Relaxed point defects in LaO2 (C2/m)

Each is one defect in a periodic cell, named by the atoms that it adds and removes. Nearby atoms may have rearranged, and its site needn't be the most stable one. Unless it was free, the lattice is the bulk crystal's, which may come from another functional.

Sn in place of one O atom (La18O35Sn, charge +1, atomic moments summing to 0.8 μB), loosely relaxed in r2SCAN:
54
Lattice="5.8916 4.1246 6.6303 4.329 -6.1869 -6.6138 4.329 6.1869 -6.6138" pbc="T T T"
O 9.98 1.562 -10.154
O 7.634 -2.061 -9.447
O 7.421 2.249 -9.295
La 6.68 0.062 -8.207
La 6.455 4.151 -8.18
La 9.487 2.541 -8.059
O 5.525 -2.019 -7.567
O 9.129 0.05 -7.649
O 8.691 4.481 -7.365
O 5.565 2.033 -7.319
O 6.555 -4.124 -5.936
O 13.251 3.998 -5.801
O 6.683 -0.033 -5.733
O 9.868 2.173 -5.663
O 6.503 4.178 -5.635
La 5.362 6.166 -5.32
La 5.564 -2.076 -5.149
La 8.918 0.023 -5.083
La 12.187 2.017 -5.082
La 5.523 2.077 -4.981
La 8.848 4.256 -4.947
O 7.736 -2.093 -3.765
O 4.461 -0.001 -3.814
O 11.192 -0.008 -3.838
O 11.292 4.094 -3.775
O 7.845 2.089 -3.737
O 4.497 4.197 -3.732
O 8.093 6.165 -3.739
O 3.298 0.031 -2.876
O 10.064 0.007 -2.86
O 6.638 -1.929 -2.77
O 6.736 2.06 -2.742
O 10.215 4.11 -2.749
Sn 6.639 6.5 -2.405
La 8.96 -2.047 -1.608
La 2.219 2.07 -1.614
La 5.69 0.059 -1.494
La 9.111 2.045 -1.484
La 5.583 3.872 -1.387
La 9.366 6.027 -1.377
O 7.634 7.864 -1.202
O 1.015 0.044 -1.046
O 8.046 -0.001 -0.904
O 4.533 1.969 -0.874
O 7.978 4.117 -0.869
O 5.775 0.056 0.946
O 9.103 2.028 0.976
O 5.569 4.079 0.964
O 9.063 6.218 0.986
La 7.975 0.023 1.635
La 4.481 1.971 1.597
La 7.968 4.096 1.573
O 6.834 2.119 2.856
O 5.728 2.013 3.856

Sn in place of one O atom (La18O35Sn, charge +3, atomic moments summing to 0.9 μB), loosely relaxed in r2SCAN:
54
Lattice="5.8916 4.1246 6.6303 4.329 -6.1869 -6.6138 4.329 6.1869 -6.6138" pbc="T T T"
O 9.811 1.271 -9.897
O 7.661 2.161 -9.43
La 6.751 -0.017 -8.228
La 6.554 4.276 -8.166
La 9.636 2.552 -7.935
O 5.515 -2.019 -7.591
O 9.289 -0.07 -7.596
O 5.807 2.063 -7.483
O 8.735 4.477 -7.349
O 6.423 -4.103 -5.797
O 6.699 -0.05 -5.788
O 13.216 3.999 -5.804
O 6.513 4.172 -5.666
O 9.887 2.148 -5.594
La 5.519 -2.009 -5.161
La 5.343 6.141 -5.226
La 8.921 -0.042 -5.063
La 12.241 1.996 -5.077
La 5.591 2.063 -5.045
La 8.827 4.277 -4.897
O 7.709 -2.084 -3.75
O 4.452 0.022 -3.828
O 11.192 -0.01 -3.811
O 7.824 2.063 -3.724
O 11.309 4.133 -3.738
O 4.5 4.153 -3.726
O 7.888 6.138 -3.687
O 3.268 0.054 -2.923
O 6.605 -1.992 -2.757
O 10.062 -0.003 -2.84
O 3.311 4.056 -2.826
O 6.723 2.093 -2.723
O 10.221 4.126 -2.721
Sn 6.69 6.329 -2.121
La 8.965 -2.055 -1.591
La 9.139 2.042 -1.582
La 5.682 0.052 -1.515
La 2.138 2.033 -1.541
La 9.566 6.178 -1.509
La 5.396 3.712 -1.38
O 7.605 4.688 -1.225
O 7.663 7.85 -1.154
O 1.023 0.014 -1.007
O 8.052 0.026 -0.934
O 4.4 1.844 -0.77
O 8.994 2.197 0.807
O 9.176 6.202 0.854
O 5.748 0.04 0.988
O 5.569 3.988 0.989
La 7.943 0.025 1.507
La 7.94 4.183 1.547
La 4.404 1.945 1.66
O 6.919 2.054 2.878
O 5.783 2.079 3.84

As in place of one O atom (AsLa18O35, charge -1), loosely relaxed in r2SCAN:
54
Lattice="5.8916 4.1246 6.6303 4.329 -6.1869 -6.6138 4.329 6.1869 -6.6138" pbc="T T T"
O 7.727 -1.87 -9.403
La 10.367 2.71 -8.761
La 6.359 0 -8.211
La 6.697 3.955 -8.134
O 10.329 0.254 -7.95
O 5.394 -2.096 -7.726
O 8.129 1.656 -7.733
O 5.313 1.98 -7.611
O 8.938 4.277 -7.553
As 9.238 0.825 -6.655
O 10.1 2.211 -5.981
O 6.469 -0.12 -5.86
O 6.644 -4.041 -5.837
O 6.545 4.02 -5.735
O 13.503 4.084 -5.679
La 5.218 -2.154 -5.288
La 5.434 1.994 -5.207
La 12.376 2.051 -5.13
La 8.841 4.254 -5.134
La 5.62 6.306 -5.026
La 8.2 -0.72 -4.275
O 4.458 -4.023 -3.96
O 7.883 1.921 -3.951
O 4.134 0.334 -3.894
O 11.238 4.127 -3.887
O 7.791 6.162 -3.908
O 4.5 4.148 -3.791
O 8.175 -2.825 -3.413
O 6.135 -1.402 -3.282
O 6.746 2.027 -2.978
O 10.199 -0.123 -2.851
O 10.091 4.11 -2.924
O 3.149 -0.013 -2.839
La 9.024 2.012 -1.692
La 5.583 0.071 -1.629
La 2.302 2.053 -1.598
La 5.716 4.016 -1.577
La 8.888 6.221 -1.645
La 9.402 -2.213 -1.449
O 8.066 -0.155 -1.168
O 4.589 2.112 -1
O 7.958 4.083 -1.026
O 8.146 8.323 -0.885
O 1.419 -0.074 -0.831
O 8.859 2.057 0.703
O 5.785 -0.032 0.816
O 8.969 6.207 0.812
O 5.524 4.138 0.884
La 8.048 -0.069 1.368
La 7.859 4.187 1.484
La 4.626 1.94 1.564
O 7.144 1.907 2.782
O 6.962 6.265 2.769
O 6.044 1.899 3.786

As in place of one O atom (AsLa18O35, charge +1), loosely relaxed in r2SCAN:
54
Lattice="5.8916 4.1246 6.6303 4.329 -6.1869 -6.6138 4.329 6.1869 -6.6138" pbc="T T T"
O 7.685 -1.939 -9.399
La 10.248 2.659 -8.733
La 6.255 -0.006 -8.226
O 8.064 1.644 -8.059
La 6.623 4.045 -8.112
O 5.413 -2.1 -7.641
O 5.266 2.047 -7.616
O 8.989 4.244 -7.579
O 12.322 2.181 -7.514
As 9.079 0.52 -7.196
O 9.837 1.613 -6.029
O 6.557 -0.026 -5.806
O 6.554 4.049 -5.738
O 13.454 4.078 -5.602
La 5.355 -2.117 -5.276
La 5.439 2.021 -5.181
La 12.302 2.027 -5.108
La 8.82 4.27 -5.104
La 5.614 6.302 -4.963
La 8.648 -0.36 -4.559
O 4.546 -3.949 -4.036
O 7.883 6.17 -3.971
O 4.401 -0.02 -3.863
O 7.881 2.013 -3.884
O 11.146 4.033 -3.9
O 11.159 0.01 -3.77
O 4.459 4.101 -3.789
O 7.86 -2.471 -3.499
O 6.788 -1.48 -3.227
O 3.285 -0.004 -2.867
O 6.751 2.023 -2.91
O 10.031 4.103 -2.9
O 10.149 -0.077 -2.678
O 5.994 6.425 -1.82
La 5.7 0.06 -1.558
La 2.32 2.042 -1.567
La 9.014 2.036 -1.581
La 5.711 3.954 -1.596
La 8.849 6.241 -1.642
La 9.302 -2.115 -1.333
O 4.64 2.029 -0.964
O 7.951 4.11 -0.977
O 8.083 -0.07 -0.912
O 1.335 -0.037 -0.832
O 5.779 -0.001 0.821
O 2.374 2.117 0.771
O 8.953 2.096 0.81
O 5.577 4.146 0.912
O 8.955 6.207 0.915
La 8.076 -0.017 1.492
La 4.619 1.923 1.524
La 7.921 4.132 1.523
O 6.993 1.972 2.852
O 5.844 2.11 3.795

As in place of one O atom (AsLa18O35, atomic moments summing to 0.6 μB), loosely relaxed in r2SCAN:
54
Lattice="5.8916 4.1246 6.6303 4.329 -6.1869 -6.6138 4.329 6.1869 -6.6138" pbc="T T T"
O 8.707 2.061 -10.412
O 7.61 -2.077 -9.425
O 7.587 2.09 -9.424
La 6.584 4.146 -8.166
La 6.604 -0.016 -8.135
La 9.895 2.144 -8.052
O 5.514 -2.072 -7.521
O 8.901 -0.011 -7.504
O 5.603 2.075 -7.46
O 8.889 4.158 -7.504
O 6.531 -4.169 -5.761
O 13.221 4.12 -5.765
O 6.562 -0.002 -5.671
O 9.927 2.086 -5.655
O 6.557 4.216 -5.711
La 5.26 6.215 -5.327
La 5.476 -2.087 -5.093
La 8.864 -0.002 -5.062
La 12.255 2.043 -5.06
La 8.908 4.18 -5.058
La 5.531 2.105 -5.028
O 7.79 -2.104 -3.818
O 4.45 -0.008 -3.805
O 7.834 2.098 -3.769
O 11.249 4.136 -3.769
O 4.421 4.177 -3.773
O 8.382 6.182 -3.755
As 6.8 6.204 -2.948
O 6.672 -2.078 -2.825
O 3.319 0.004 -2.826
O 10.093 0.017 -2.84
O 6.71 2.097 -2.783
O 10.161 4.082 -2.747
La 8.981 -2.088 -1.607
La 5.679 0.009 -1.551
La 2.236 2.069 -1.571
La 9.076 2.072 -1.506
La 5.617 4.036 -1.399
La 9.205 6.151 -1.373
O 1.099 0.009 -1.057
O 8.009 0.008 -0.965
O 4.545 2.022 -0.894
O 7.965 8.227 -0.88
O 8.01 4.085 -0.802
O 5.718 0.009 0.807
O 9.055 2.046 0.942
O 5.608 4.094 0.978
O 9.1 6.194 1.013
La 7.94 0.022 1.528
La 4.542 2 1.546
La 7.972 4.104 1.578
O 6.906 2.044 2.834
O 6.903 6.179 2.806
O 5.797 2.072 3.833

As in place of one O atom (AsLa18O35, charge +2, atomic moments summing to 0.9 μB), loosely relaxed in r2SCAN:
54
Lattice="5.8916 4.1246 6.6303 4.329 -6.1869 -6.6138 4.329 6.1869 -6.6138" pbc="T T T"
O 8.709 2.021 -10.469
O 7.593 2.125 -9.475
La 6.555 -0.098 -8.201
La 6.651 4.265 -8.099
La 9.595 2.218 -8.035
O 5.531 -2.156 -7.498
O 8.829 -0.031 -7.5
O 5.918 2.113 -7.408
O 8.888 4.266 -7.403
O 13.289 3.876 -5.947
O 6.543 -0.051 -5.653
O 9.945 2.074 -5.672
O 6.531 -4.215 -5.642
O 6.598 4.247 -5.577
La 5.324 6.157 -5.195
La 5.457 -2.074 -5.08
La 8.844 -0.036 -5.093
La 12.248 1.984 -5.02
La 5.609 2.087 -5
La 9.014 4.193 -4.903
O 11.51 4.114 -3.977
O 7.742 -2.114 -3.792
O 4.448 0.017 -3.785
O 4.378 4.145 -3.779
O 7.837 2.062 -3.728
O 8.203 6.197 -3.684
O 6.646 -2.089 -2.775
O 3.292 0.039 -2.844
O 10.079 -0.034 -2.817
O 3.231 4.019 -2.83
O 6.75 2.156 -2.704
As 6.968 6.289 -2.47
O 10.01 4.086 -2.393
La 9.019 -2.07 -1.653
La 9.149 2.007 -1.584
La 5.712 0.018 -1.52
La 2.206 1.993 -1.478
La 9.668 6.191 -1.5
O 7.621 7.683 -1.524
La 5.346 3.974 -1.436
O 7.509 4.977 -1.396
O 8.052 -0.046 -0.951
O 1.088 0.002 -0.938
O 4.501 1.953 -0.831
O 8.962 2.234 0.782
O 9.191 6.191 0.843
O 5.757 0.025 0.9
O 5.65 4.071 0.948
La 7.984 -0.019 1.485
La 4.562 1.995 1.585
La 7.988 4.194 1.599
O 6.89 6.153 2.844
O 7.002 2.075 2.86
O 5.878 2.11 3.837

Sr in place of one La atom (La17O36Sr, charge -1), loosely relaxed in r2SCAN:
54
Lattice="5.8916 4.1246 6.6303 4.329 -6.1869 -6.6138 4.329 6.1869 -6.6138" pbc="T T T"
O 8.758 2.084 -10.391
O 7.616 -2.068 -9.422
O 7.619 2.072 -9.421
La 9.994 2.059 -8.15
La 6.577 -0.003 -8.144
La 6.569 4.131 -8.127
O 5.48 -2.055 -7.538
O 8.909 -0.001 -7.528
O 5.487 2.045 -7.541
O 8.918 4.123 -7.541
O 6.608 -4.049 -5.715
O 6.575 0.003 -5.7
O 9.973 2.059 -5.699
O 6.61 4.052 -5.723
O 13.281 4.13 -5.708
La 5.495 -2.069 -5.086
La 8.895 0 -5.08
La 5.483 2.073 -5.093
La 12.309 2.079 -5.075
La 8.881 4.126 -5.09
Sr 5.476 6.187 -5.047
O 7.858 -2.052 -3.775
O 4.447 -0.004 -3.793
O 7.851 2.049 -3.786
O 4.424 4.1 -3.78
O 11.241 4.12 -3.773
O 7.86 6.18 -3.769
O 6.712 -2.062 -2.815
O 3.305 0.001 -2.827
O 10.106 0.017 -2.812
O 6.708 2.069 -2.822
O 10.1 4.119 -2.808
O 6.73 6.183 -2.788
La 9.081 -2.069 -1.494
La 5.669 -0.004 -1.526
La 2.255 2.051 -1.505
La 9.057 2.069 -1.518
La 5.656 4.128 -1.537
La 9.054 6.18 -1.529
O 1.171 -0.001 -0.996
O 7.99 0.015 -0.913
O 4.601 2.056 -0.922
O 7.976 4.116 -0.896
O 7.981 8.233 -0.911
O 5.645 0.002 0.919
O 9.049 2.069 0.929
O 5.642 4.131 0.92
O 9.036 6.183 0.926
La 7.978 -0.009 1.544
La 4.546 2.06 1.531
La 7.966 4.121 1.549
O 6.916 2.058 2.834
O 6.917 6.187 2.834
O 5.773 2.053 3.798

Sr in place of one La atom (La17O36Sr, charge +1), loosely relaxed in r2SCAN:
54
Lattice="5.8916 4.1246 6.6303 4.329 -6.1869 -6.6138 4.329 6.1869 -6.6138" pbc="T T T"
O 8.771 2.095 -10.406
O 7.613 -1.853 -9.46
O 7.657 2.108 -9.406
La 6.574 0.035 -8.134
La 9.985 2.066 -8.126
La 6.652 4.12 -8.081
O 5.529 2.091 -7.554
O 5.54 -2.06 -7.509
O 8.907 0.002 -7.488
O 8.932 4.155 -7.517
O 6.523 -0.036 -5.673
O 9.944 2.069 -5.688
O 6.603 4.053 -5.728
O 13.289 4.109 -5.733
La 5.416 -2.057 -5.098
La 8.875 -0.018 -5.083
La 5.501 2.056 -5.095
La 12.262 2.075 -5.137
La 8.869 4.138 -5.063
Sr 5.349 5.978 -4.773
O 7.763 -2.243 -3.879
O 4.41 -0.033 -3.799
O 7.857 2.032 -3.78
O 11.235 4.135 -3.776
O 7.83 6.281 -3.758
O 4.385 3.861 -3.71
O 6.708 -2.049 -2.841
O 3.293 -0.005 -2.805
O 10.157 -0.047 -2.83
O 6.722 2.065 -2.808
O 10.105 4.141 -2.799
O 6.759 6.191 -2.716
La 2.384 2.243 -1.818
La 9.001 -2.016 -1.482
La 5.665 0.026 -1.53
La 9.083 2.062 -1.538
La 5.701 4.138 -1.481
La 9.079 6.21 -1.522
O 7.984 0.005 -0.924
O 4.571 2.098 -0.877
O 8.012 4.112 -0.911
O 7.978 8.286 -0.93
O 1.403 0.408 -0.573
O 1.854 1.514 0.374
O 5.668 0.026 0.923
O 9.065 2.057 0.906
O 5.662 4.087 0.935
O 9.042 6.185 0.89
La 4.667 2.018 1.55
La 7.99 4.122 1.505
La 8.005 -0.025 1.553
O 6.903 6.178 2.746
O 6.928 2.058 2.847
O 5.875 2.244 3.889

Sr in place of one La atom (La17O36Sr, charge +3), loosely relaxed in r2SCAN:
54
Lattice="5.8916 4.1246 6.6303 4.329 -6.1869 -6.6138 4.329 6.1869 -6.6138" pbc="T T T"
O 8.774 2.1 -10.394
O 7.641 -1.785 -9.476
O 7.67 2.083 -9.426
La 6.587 0.029 -8.119
La 9.981 2.057 -8.107
La 6.653 4.11 -8.101
O 5.546 2.076 -7.56
O 5.563 -2.074 -7.5
O 8.922 -0.01 -7.471
O 8.929 4.144 -7.525
O 13.276 4.104 -5.754
O 6.517 -0.022 -5.666
O 9.937 2.076 -5.68
O 6.589 4.058 -5.739
La 5.413 -2.026 -5.093
La 8.873 -0.017 -5.083
La 5.49 2.053 -5.1
La 12.243 2.081 -5.148
La 8.874 4.138 -5.084
Sr 5.291 5.947 -4.755
O 7.747 -2.245 -3.869
O 4.403 -0.013 -3.791
O 7.841 2.041 -3.771
O 11.221 4.152 -3.76
O 7.789 6.302 -3.755
O 4.345 3.769 -3.683
O 6.71 -2.048 -2.843
O 10.188 -0.064 -2.83
O 3.29 -0.002 -2.809
O 6.736 2.053 -2.818
O 10.122 4.131 -2.805
O 6.761 6.182 -2.739
La 2.433 2.277 -1.853
La 8.981 -2.026 -1.495
La 5.647 0.028 -1.516
La 9.095 2.054 -1.515
La 5.721 4.139 -1.465
La 9.093 6.211 -1.51
O 7.975 0.004 -0.929
O 4.572 2.117 -0.863
O 8.019 4.107 -0.919
O 7.976 8.282 -0.937
O 1.425 0.436 -0.55
O 1.85 1.49 0.353
O 5.665 0.036 0.93
O 9.062 2.057 0.914
O 5.662 4.085 0.941
O 9.04 6.196 0.868
La 7.998 -0.029 1.532
La 7.993 4.128 1.504
La 4.683 2.036 1.559
O 6.908 6.186 2.747
O 6.929 2.059 2.856
O 5.885 2.234 3.885

Sr in place of one La atom (La17O36Sr, atomic moments summing to 0.9 μB), loosely relaxed in r2SCAN:
54
Lattice="5.8916 4.1246 6.6303 4.329 -6.1869 -6.6138 4.329 6.1869 -6.6138" pbc="T T T"
O 8.749 2.09 -10.39
O 7.633 -2.059 -9.439
O 7.626 2.073 -9.446
La 6.584 0.003 -8.147
La 9.994 2.072 -8.143
La 6.578 4.149 -8.124
O 5.499 -2.043 -7.55
O 8.921 0.004 -7.534
O 5.505 2.048 -7.547
O 8.923 4.119 -7.548
O 6.605 -4.05 -5.722
O 6.573 0.004 -5.705
O 9.971 2.07 -5.703
O 6.608 4.059 -5.723
O 13.279 4.132 -5.714
La 5.499 -2.062 -5.099
La 8.898 0.002 -5.079
La 5.509 2.065 -5.091
La 12.299 2.081 -5.091
La 8.885 4.126 -5.095
Sr 5.469 6.194 -5.083
O 7.853 -2.05 -3.782
O 4.449 0 -3.797
O 7.852 2.054 -3.782
O 4.426 4.109 -3.772
O 11.241 4.13 -3.772
O 7.849 6.188 -3.761
O 6.712 -2.063 -2.827
O 3.312 0.008 -2.832
O 10.113 0.023 -2.823
O 6.712 2.081 -2.823
O 10.103 4.131 -2.809
O 6.733 6.191 -2.82
La 9.074 -2.056 -1.509
La 5.664 0.006 -1.538
La 2.244 2.047 -1.513
La 9.068 2.063 -1.518
La 5.663 4.119 -1.511
La 9.082 6.183 -1.501
O 1.167 0.004 -1.005
O 7.983 0.011 -0.925
O 4.591 2.072 -0.929
O 7.986 4.133 -0.9
O 7.981 8.23 -0.921
O 5.629 0.009 0.91
O 9.049 2.072 0.93
O 5.65 4.128 0.924
O 9.06 6.19 0.929
La 7.958 -0.009 1.513
La 4.547 2.072 1.509
La 7.985 4.131 1.554
O 6.912 2.056 2.839
O 6.92 6.194 2.83
O 5.774 2.051 3.78

V in place of one La atom (La17O36V, charge +2), loosely relaxed in r2SCAN:
54
Lattice="5.8916 4.1246 6.6303 4.329 -6.1869 -6.6138 4.329 6.1869 -6.6138" pbc="T T T"
O 8.134 0.016 -12.245
O 7.546 -1.902 -9.319
O 7.541 1.918 -9.32
La 6.691 4 -8.319
La 6.558 0.006 -8.06
La 9.996 2.027 -8.129
O 12.368 2.203 -7.45
O 5.518 -2.133 -7.412
O 8.901 0.016 -7.448
O 5.54 2.136 -7.377
O 8.861 4.124 -7.413
V 5.521 6.196 -5.944
O 10.025 2.082 -5.67
O 6.493 -0.007 -5.634
O 6.319 4.687 -5.642
La 5.398 -2.047 -5.054
La 8.877 0.02 -5.092
La 12.332 2.04 -5.06
La 5.405 2.031 -5.016
La 8.939 4.182 -5.008
O 7.792 -2.17 -3.879
O 4.426 -0.017 -3.821
O 7.79 2.162 -3.838
O 11.298 4.138 -3.829
O 7.961 6.186 -3.664
O 4.102 -3.392 -3.467
O 4.099 3.408 -3.475
O 6.72 -2.068 -2.841
O 3.302 -0.01 -2.846
O 10.158 0.02 -2.844
O 6.721 2.022 -2.803
O 10.212 4.117 -2.8
O 6.801 6.248 -2.733
La 9.009 -2.069 -1.712
La 2.36 2.186 -1.726
La 5.68 4.18 -1.558
La 5.644 -0.016 -1.505
La 9.07 2.046 -1.541
La 9.079 6.208 -1.507
O 1.203 0.003 -1.077
O 8.022 -0.125 -0.874
O 7.998 4.101 -0.949
O 4.529 2.032 -0.837
O 9.001 2.054 0.834
O 5.729 -0.006 0.932
O 5.615 4.103 0.91
O 8.987 6.174 0.884
O 1.998 1.525 0.954
La 8.054 0.017 1.545
La 4.581 1.97 1.543
La 7.919 4.11 1.473
O 6.96 2.019 2.763
O 6.944 6.202 2.778
O 5.866 2.058 3.775

V in place of one La atom (La17O36V), loosely relaxed in r2SCAN:
54
Lattice="5.8916 4.1246 6.6303 4.329 -6.1869 -6.6138 4.329 6.1869 -6.6138" pbc="T T T"
O 7.478 -2.047 -9.295
O 7.504 2.032 -9.3
La 9.898 2.048 -8.151
La 6.608 4.183 -8.24
La 6.575 -0.007 -8.064
O 8.901 4.138 -7.46
O 5.526 -2.149 -7.387
O 8.837 0.004 -7.38
O 5.553 2.157 -7.388
O 13.145 4.075 -5.831
O 10 2.073 -5.691
O 6.506 0.012 -5.63
O 6.528 4.635 -5.507
La 12.351 2.057 -5.108
La 9.069 4.148 -5.08
La 5.418 -2.035 -5.041
La 8.873 0.007 -5.044
La 5.437 2.079 -5.027
V 6.471 6.174 -4.659
O 7.815 -2.161 -3.86
O 7.825 2.169 -3.851
O 8.027 6.175 -3.886
O 4.507 0.016 -3.847
O 11.282 4.126 -3.765
O 4.136 -3.434 -3.527
O 4.129 3.472 -3.545
O 5.442 6.182 -3.333
O 3.354 0.008 -2.906
O 6.716 -2.074 -2.849
O 10.116 0.078 -2.84
O 6.728 2.091 -2.838
O 10.18 4.13 -2.755
La 2.23 1.999 -1.615
La 9.084 -2.115 -1.537
La 5.713 0.002 -1.545
La 9.066 2.1 -1.536
La 5.542 4.141 -1.548
La 9.163 6.185 -1.515
O 1.168 -0.016 -1.338
O 8.042 0.031 -1.009
O 7.886 4.213 -1.013
O 7.9 8.106 -1.042
O 4.554 2.042 -0.863
O 5.817 -0.004 0.848
O 9.024 2.156 0.823
O 9.06 6.141 0.843
O 5.632 4.116 0.913
O 2.188 1.527 1.1
La 8.116 -0.041 1.493
La 4.707 2.024 1.521
La 7.941 4.156 1.49
O 6.964 2.035 2.777
O 6.916 6.2 2.796
O 5.834 1.968 3.755

V in place of one La atom (La17O36V, charge -4), loosely relaxed in r2SCAN:
54
Lattice="5.8916 4.1246 6.6303 4.329 -6.1869 -6.6138 4.329 6.1869 -6.6138" pbc="T T T"
O 9.291 1.427 -11.182
O 7.526 -2.098 -9.234
O 7.531 2.133 -9.246
La 6.384 0.019 -8.362
La 9.886 2.003 -8.218
La 6.725 3.931 -8.087
O 9.109 4.126 -7.618
O 5.276 -1.995 -7.491
O 8.821 0.032 -7.494
O 5.322 2.053 -7.471
O 12.28 2.139 -7.54
O 13.459 4.139 -5.95
O 6.898 -3.615 -5.932
O 7.085 3.574 -5.848
O 6.495 0.011 -5.668
O 10.048 2.023 -5.668
V 4.9 6.183 -5.479
La 5.488 -2.033 -5.136
La 8.837 0.057 -5.11
La 5.536 2.095 -5.115
La 12.379 2.102 -4.987
La 9.112 4.106 -4.872
O 4.956 4.708 -4.64
O 11.692 4.123 -4.079
O 7.822 -2.002 -3.812
O 11.241 0.032 -3.789
O 4.351 0.016 -3.671
O 7.815 1.888 -3.677
O 7.821 6.295 -3.719
O 6.687 -2.07 -2.83
O 10.139 -0.054 -2.783
O 6.649 2.138 -2.778
O 3.238 0.023 -2.66
O 6.761 6.145 -2.683
O 9.65 4.122 -2.508
La 8.961 -2.072 -1.664
La 2.307 2.28 -1.551
La 5.482 4.218 -1.579
La 5.679 0.005 -1.474
La 8.941 6.093 -1.454
La 8.92 2.202 -1.421
O 7.986 -0.052 -0.9
O 4.704 2.068 -0.932
O 7.704 4.137 -0.639
O 1.262 0.006 -0.497
O 5.716 0.006 0.986
O 5.529 4.184 1.045
O 9.041 6.184 1.048
O 9.019 2.098 1.051
La 4.579 2.055 1.527
La 8.065 -0.027 1.693
La 7.898 4.157 1.651
O 6.95 2.076 2.859
O 5.834 2.16 3.848

V in place of one La atom (La17O36V, charge -3, atomic moments summing to 0.9 μB), loosely relaxed in r2SCAN:
54
Lattice="5.8916 4.1246 6.6303 4.329 -6.1869 -6.6138 4.329 6.1869 -6.6138" pbc="T T T"
O 9.302 1.448 -11.146
O 7.506 -2.095 -9.234
O 7.513 2.123 -9.247
La 6.463 0.013 -8.264
La 9.884 1.998 -8.227
La 6.696 3.94 -8.113
O 9.09 4.135 -7.596
O 5.281 -2.002 -7.474
O 8.842 0.011 -7.51
O 5.321 2.039 -7.456
O 12.297 2.138 -7.497
O 6.905 -3.622 -5.931
O 7.001 3.612 -5.877
O 13.373 4.134 -5.808
O 6.516 0.008 -5.672
O 10.029 2.014 -5.679
V 4.851 6.19 -5.403
La 5.498 -2.055 -5.129
La 8.859 0.031 -5.111
La 5.523 2.09 -5.109
La 12.319 2.06 -4.953
La 9.035 4.111 -4.997
O 4.98 4.735 -4.549
O 11.497 4.122 -3.977
O 7.852 -2.005 -3.783
O 11.228 0.002 -3.784
O 4.352 0.005 -3.692
O 7.848 1.947 -3.715
O 7.853 6.262 -3.725
O 6.706 -2.073 -2.819
O 10.134 -0.059 -2.769
O 6.675 2.112 -2.802
O 3.23 0.017 -2.691
O 6.791 6.189 -2.681
O 9.817 4.118 -2.6
La 8.964 -2.071 -1.605
La 5.521 4.212 -1.639
La 5.679 0.016 -1.494
La 2.318 2.269 -1.544
La 8.972 6.167 -1.474
La 8.957 2.115 -1.442
O 4.711 2.075 -0.967
O 7.993 -0.053 -0.875
O 7.836 4.127 -0.763
O 1.149 0.004 -0.448
O 5.709 0.026 0.961
O 9.008 2.07 1.041
O 5.594 4.179 0.953
O 9.024 6.209 1.042
La 4.585 2.079 1.514
La 7.923 4.152 1.597
La 8.017 0.019 1.717
O 6.933 2.1 2.852
O 5.829 2.168 3.855

V in place of one La atom (La17O36V, charge -1, atomic moments summing to 0.9 μB), loosely relaxed in r2SCAN:
54
Lattice="5.8916 4.1246 6.6303 4.329 -6.1869 -6.6138 4.329 6.1869 -6.6138" pbc="T T T"
O 9.361 1.388 -11.049
O 7.49 2.144 -9.251
O 7.478 -2.11 -9.218
La 6.569 0.013 -8.163
La 9.864 2.04 -8.245
La 6.665 3.979 -8.14
O 9.074 4.118 -7.604
O 5.286 -1.977 -7.459
O 8.913 0.017 -7.533
O 12.293 2.102 -7.497
O 5.345 2.016 -7.443
O 6.899 -3.633 -5.915
O 6.942 3.662 -5.913
O 6.569 -0.001 -5.664
O 10.027 2.016 -5.694
O 13.254 4.142 -5.652
V 4.777 6.17 -5.34
La 5.499 -2.059 -5.113
La 8.893 0.008 -5.099
La 5.54 2.092 -5.095
La 8.981 4.072 -5.142
La 12.307 2.004 -4.903
O 4.946 4.706 -4.511
O 7.878 -2.004 -3.763
O 11.243 4.12 -3.77
O 7.808 6.167 -3.764
O 4.36 0.007 -3.708
O 7.877 2.004 -3.733
O 6.722 -2.07 -2.818
O 10.128 -0.055 -2.758
O 6.705 2.092 -2.807
O 10.087 4.183 -2.825
O 6.85 6.118 -2.826
O 3.23 0.019 -2.718
La 8.946 -2.057 -1.553
La 5.496 4.148 -1.641
La 5.68 0.017 -1.512
La 8.987 2.097 -1.461
La 2.287 2.239 -1.522
La 9.069 6.239 -1.398
O 4.7 2.068 -0.978
O 7.999 -0.019 -0.854
O 7.942 4.19 -0.894
O 1.034 0.005 -0.4
O 5.646 4.162 0.878
O 5.68 0.035 0.966
O 8.983 2.071 1.027
O 9.026 6.234 1.036
La 4.612 2.136 1.479
La 7.958 4.155 1.569
La 7.963 0.09 1.719
O 6.886 6.158 2.834
O 6.905 2.144 2.858
O 5.799 2.14 3.858

V in place of one La atom (La17O36V, charge +1, atomic moments summing to 0.9 μB), loosely relaxed in r2SCAN:
54
Lattice="5.8916 4.1246 6.6303 4.329 -6.1869 -6.6138 4.329 6.1869 -6.6138" pbc="T T T"
O 8.179 0.019 -12.287
O 7.542 -1.908 -9.318
O 7.565 1.922 -9.303
La 6.717 3.996 -8.297
La 6.482 0.008 -8.15
La 9.991 2.024 -8.126
O 8.876 0.015 -7.458
O 12.36 2.208 -7.458
O 5.523 -2.147 -7.417
O 5.548 2.147 -7.391
O 8.894 4.121 -7.389
V 5.553 6.193 -5.967
O 6.466 -0.007 -5.671
O 10.017 2.033 -5.686
O 6.32 4.682 -5.658
La 5.398 -2.033 -5.058
La 8.846 0.018 -5.104
La 12.335 2.07 -5.062
La 5.414 2.031 -5.032
La 9.106 4.163 -4.909
O 11.498 4.139 -4.177
O 7.784 -2.161 -3.873
O 7.791 2.157 -3.855
O 4.443 -0.012 -3.805
O 7.96 6.185 -3.672
O 4.097 -3.367 -3.458
O 4.093 3.405 -3.481
O 6.71 -2.067 -2.835
O 3.32 -0.015 -2.829
O 10.143 0.023 -2.846
O 6.722 2.026 -2.816
O 6.795 6.242 -2.744
O 10.033 4.109 -2.538
La 9.008 -2.068 -1.705
La 2.356 2.187 -1.735
La 5.648 -0.02 -1.49
La 9.044 2.08 -1.534
La 5.636 4.183 -1.54
La 9.067 6.172 -1.497
O 1.231 0.002 -1.1
O 8.017 -0.134 -0.87
O 7.879 4.101 -0.875
O 4.521 2.037 -0.834
O 9.033 2.096 0.835
O 5.726 0.035 0.93
O 2.015 1.534 0.94
O 5.577 4.104 0.949
O 9.018 6.137 0.886
La 7.909 4.113 1.502
La 8.057 -0.01 1.554
La 4.571 1.971 1.554
O 6.967 2.014 2.785
O 6.936 6.208 2.781
O 5.861 2.058 3.787
